Relaxed structures: Fm-3m Al(100) on I41/a SrMoO4(001)

4 cells of Al(100) on 1 of SrMoO4(001), with [01-1] along [100]; the film is strained by −4.2% and −4.2% in the plane and +4.7% along its normal. The learned potential PET-MAD placed the film on the substrate, for up to three pairs of terminations. DFT then relaxed up to 6 Å on each side of the interface, with the rest of the substrate held and the rest of the film rigid, and the same atoms of each slab alone.

The interface (Al24Mo7O28Sr7), relaxed in r2SCAN+rVV10:
66
Lattice="5.3917 0 0 0 5.3917 0 0 0 46.08" pbc="T T F"
O 4.553 1.185 6.849
O 0.833 4.214 6.847
Mo 5.388 0.002 7.836
Sr 2.691 2.696 7.816
O 1.288 0.849 8.757
O 4.1 4.542 8.756
O 4.12 1.903 9.775
O 1.27 3.488 9.776
Sr 2.694 0 10.742
Mo 5.391 2.695 10.734
O 0.76 1.437 11.722
O 4.63 3.954 11.721
O 3.457 1.424 12.743
O 1.934 3.968 12.743
Sr 0 0 13.723
Mo 2.696 2.696 13.723
O 1.424 1.934 14.703
O 3.968 3.457 14.703
O 3.968 0.761 15.716
O 1.424 4.63 15.716
Mo 2.696 0 16.696
Sr 0 2.696 16.696
O 1.934 1.272 17.677
O 3.457 4.12 17.677
O 4.63 1.272 18.69
O 0.761 4.12 18.69
Mo 0 0 19.67
Sr 2.696 2.696 19.67
O 1.272 0.761 20.65
O 4.12 4.63 20.65
O 4.172 1.911 21.673
O 1.202 3.494 21.678
Sr 2.718 5.379 22.613
Mo 0.006 2.679 22.696
O 0.903 1.453 23.631
O 4.478 3.837 23.728
O 3.647 1.311 24.543
O 1.803 4.023 24.508
Mo 2.815 2.738 25.258
Sr 0.087 0.023 25.603
O 1.691 1.941 26.512
O 3.908 3.551 26.525
Al 1.577 1.815 28.34
Al 4.024 3.666 28.363
Al 4.303 0.974 28.897
Al 1.301 4.506 28.893
Al 0.111 2.737 30.789
Al 2.805 2.724 30.782
Al 2.811 0.029 30.953
Al 0.116 0.041 31.07
Al 1.464 1.389 32.953
Al 4.144 1.421 32.992
Al 1.479 4.042 32.992
Al 4.16 4.075 32.951
Al 0.116 0.036 35.063
Al 2.811 0.036 35.063
Al 0.116 2.731 35.063
Al 2.811 2.731 35.063
Al 1.461 1.381 37.154
Al 4.157 1.381 37.154
Al 1.461 4.077 37.154
Al 4.157 4.077 37.154
Al 0.114 0.033 39.246
Al 2.81 0.033 39.246
Al 0.114 2.728 39.246
Al 2.81 2.728 39.246

The strained slab of Fm-3m Al(100) alone (Al24), relaxed in r2SCAN+rVV10:
24
Lattice="5.3917 0 0 0 5.3917 0 0 0 24" pbc="T T F"
Al 1.486 1.379 6.762
Al 4.182 1.391 6.762
Al 1.463 4.075 6.762
Al 4.159 4.087 6.762
Al 0.127 0.037 8.851
Al 2.822 0.037 8.851
Al 0.126 2.733 8.851
Al 2.822 2.733 8.851
Al 1.474 1.386 10.93
Al 4.17 1.385 10.93
Al 1.475 4.082 10.93
Al 4.171 4.081 10.93
Al 0.128 0.038 13.033
Al 2.823 0.038 13.033
Al 0.128 2.733 13.033
Al 2.823 2.733 13.033
Al 1.473 1.383 15.124
Al 4.169 1.383 15.124
Al 1.473 4.079 15.124
Al 4.169 4.079 15.124
Al 0.126 0.035 17.216
Al 2.822 0.035 17.216
Al 0.126 2.73 17.216
Al 2.822 2.73 17.216
